Relaxed crystal structures

Cu5MnO4 (P4/mmm), relaxed in r2SCAN+U:
{"group": "P4/mmm", "cell": {"a": 6.304, "c": 3.25}, "sites": [["Cu", "1a", 0, 0, 0], ["Cu", "4m", 0.3014, 0, 0.5], ["Mn", "1d", 0.5, 0.5, 0.5], ["O", "4k", 0.2876, 0.2876, 0.5]]}

Cu5MnO4 (Immm), relaxed in r2SCAN+U:
{"group": "Immm", "cell": {"a": 6.041, "b": 5.209, "c": 10.348}, "sites": [["Mn", "2a", 0, 0, 0], ["Cu", "2b", 0.5, 0, 0], ["Cu", "8k", 0.25, 0.25, 0.25], ["O", "8m", 0.2594, 0, 0.1263]]}

Cu5MnO4 (C2/m), relaxed in r2SCAN+U:
{"group": "C2/m", "cell": {"a": 10.858, "b": 5.771, "c": 30.822, "beta": 87.76}, "sites": [["Cu", "2a", 0, 0, 0], ["Cu", "2b", 0, 0.5, 0], ["Cu", "4e", 0.25, 0.25, 0], ["O", "4i", 0.0007, 0, 0.0593], ["O", "4i", 0.499, 0, 0.0593], ["O", "8j", 0.2506, 0.248, 0.0591], ["Mn", "4i", 0.176, 0, 0.0934], ["Mn", "4i", 0.6776, 0, 0.0928], ["Mn", "8j", 0.4275, 0.2516, 0.0935], ["O", "4i", 0.3526, 0, 0.127], ["O", "4i", 0.8526, 0, 0.1268], ["O", "8j", 0.1054, 0.2541, 0.1275], ["Cu", "4i", 0.3458, 0, 0.1854], ["Cu", "4i", 0.8283, 0, 0.1898], ["Cu", "8j", 0.1135, 0.271, 0.19], ["O", "4i", 0.0066, 0, 0.2052], ["Cu", "4i", 0.014, 0, 0.2629], ["Cu", "4i", 0.5151, 0, 0.2574], ["Cu", "8j", 0.2553, 0.2606, 0.2572], ["O", "4i", 0.3491, 0, 0.2444], ["O", "4i", 0.6669, 0, 0.2831], ["Cu", "4i", 0.6745, 0, 0.3422], ["Cu", "4i", 0.1739, 0, 0.3428], ["Cu", "8j", 0.4251, 0.2513, 0.3425], ["O", "4i", 0.0164, 0, 0.3227], ["O", "4i", 0.3336, 0, 0.3608], ["Cu", "4i", 0.3376, 0, 0.4206], ["Cu", "4i", 0.838, 0, 0.4212], ["Cu", "8j", 0.0879, 0.2502, 0.4212], ["O", "4i", 0.6793, 0, 0.4018], ["O", "4i", -0.0034, 0, 0.4405], ["Cu", "2c", 0, 0, 0.5], ["Cu", "2d", 0, 0.5, 0.5], ["Cu", "4f", 0.25, 0.25, 0.5], ["O", "4i", 0.3413, 0, 0.4803]]}

Cu5MnO4 (P21/c), relaxed in r2SCAN+U:
{"group": "P2_1/a", "cell": {"a": 5.806, "b": 5.778, "c": 28.837, "beta": 90.06}, "sites": [["Cu", "4e", 0.2522, 0.1265, 0], ["O", "4e", 0.2429, 0.1243, 0.0631], ["O", "4e", 0.239, 0.629, 0.0632], ["Mn", "4e", 0.8794, 0.1225, 0.0981], ["Mn", "4e", 0.8891, 0.6226, 0.0972], ["O", "4e", 0.522, 0.1308, 0.1336], ["O", "4e", 0.4984, 0.6284, 0.1359], ["Cu", "4e", 0.1307, 0.2414, 0.1896], ["Cu", "4e", 0.3638, 0.7467, 0.1909], ["O", "4e", 0.2509, 0.9989, 0.2267], ["Cu", "4e", 0.5002, 1.0092, 0.2655], ["Cu", "4e", 0.0043, 0.9916, 0.2661], ["O", "4e", 0.7515, 0.0005, 0.3044], ["Cu", "4e", 0.7519, 0.2503, 0.3437], ["Cu", "4e", 0.7494, 0.7508, 0.3437], ["O", "4e", 0.2501, -0.0005, 0.3829], ["Cu", "4e", 0.5003, -0.0002, 0.4218], ["Cu", "4e", 0.0003, 0.0001, 0.4218], ["O", "4e", 0.7504, 0.0003, 0.4608], ["Cu", "4e", 0.75, 0.2502, 0.5]]}

Cu5MnO4 (C2/m), relaxed in r2SCAN+U:
{"group": "C2/m", "cell": {"a": 112.213, "b": 2.866, "c": 5.552, "beta": 90.29}, "sites": [["Cu", "4i", 0.0008, 0, 0.2531], ["Cu", "4i", 0.0248, 0, 0.2501], ["Cu", "4i", 0.0271, 0, 0.7562], ["Cu", "4i", 0.0502, 0, 0.7558], ["Cu", "4i", 0.0534, 0, 0.2572], ["Cu", "4i", 0.0759, 0, 0.0527], ["Cu", "4i", 0.1019, 0, 0.4852], ["Cu", "4i", 0.1495, 0, 0.1565], ["Cu", "4i", 0.1754, 0, 0.5933], ["Cu", "4i", 0.2013, 0, 0.0299], ["Cu", "4i", 0.2489, 0, 0.6997], ["Cu", "4i", 0.2749, 0, 0.135], ["Cu", "4i", 0.3008, 0, 0.5717], ["Cu", "4i", 0.3484, 0, 0.2418], ["Cu", "4i", 0.3743, 0, 0.6784], ["Cu", "4i", 0.4003, 0, 0.1139], ["Cu", "4i", 0.4615, 0, 0.5212], ["Cu", "4i", 0.4611, 0, 0.971], ["Cu", "4i", 0.4872, 0, 0.0161], ["Cu", "4i", 0.4869, 0, 0.4806], ["Mn", "4i", 0.1257, 0, 0.8215], ["Mn", "4i", 0.2251, 0, 0.3648], ["Mn", "4i", 0.3246, 0, 0.9067], ["Mn", "4i", 0.424, 0, 0.4505], ["O", "4i", 0.0661, 0, 0.6532], ["O", "4i", 0.0859, 0, 0.4353], ["O", "4i", 0.1182, 0, 0.5062], ["O", "4i", 0.1332, 0, 0.1369], ["O", "4i", 0.1655, 0, 0.2035], ["O", "4i", 0.1853, 0, 0.983], ["O", "4i", 0.2176, 0, 0.0494], ["O", "4i", 0.2326, 0, 0.6803], ["O", "4i", 0.265, 0, 0.7452], ["O", "4i", 0.2848, 0, 0.5248], ["O", "4i", 0.3171, 0, 0.5913], ["O", "4i", 0.3321, 0, 0.2222], ["O", "4i", 0.3644, 0, 0.2887], ["O", "4i", 0.3842, 0, 0.0684], ["O", "4i", 0.4166, 0, 0.1314], ["O", "4i", 0.4322, 0, 0.7589]]}

Cu5MnO4 (P-1), relaxed in r2SCAN+U:
{"group": "P-1", "cell": {"a": 5.754, "b": 6.255, "c": 15.211, "alpha": 80.71, "beta": 89.36, "gamma": 64.82}, "sites": [["Cu", "2i", 0.0138, 0.4192, 0.2323], ["Cu", "2i", 0.0311, 0.9347, 0.2188], ["Cu", "2i", 0.1209, 0.4955, 0.5942], ["Cu", "2i", 0.1758, 0.1422, 0.0796], ["Cu", "2i", 0.1767, 0.6326, 0.0781], ["Cu", "2i", 0.3262, 0.8607, 0.9211], ["Cu", "2i", 0.3286, 0.3561, 0.9232], ["Cu", "2i", 0.376, 0.5005, 0.4108], ["Cu", "2i", 0.3902, 0.1309, 0.7617], ["Cu", "2i", 0.4746, 0.5769, 0.7706], ["Mn", "2i", 0.1231, 0.9858, 0.5996], ["Mn", "2i", 0.376, 0.9949, 0.412], ["O", "2i", 0.0422, 0.1843, 0.4505], ["O", "2i", 0.1417, 0.7815, 0.7329], ["O", "2i", 0.1681, 0.659, 0.9563], ["O", "2i", 0.1815, 0.6133, 0.1999], ["O", "2i", 0.2179, 0.8185, 0.3696], ["O", "2i", 0.2967, 0.1712, 0.6394], ["O", "2i", 0.4574, 0.8202, 0.5518], ["O", "2i", 0.4836, 0.0617, 0.8833]]}
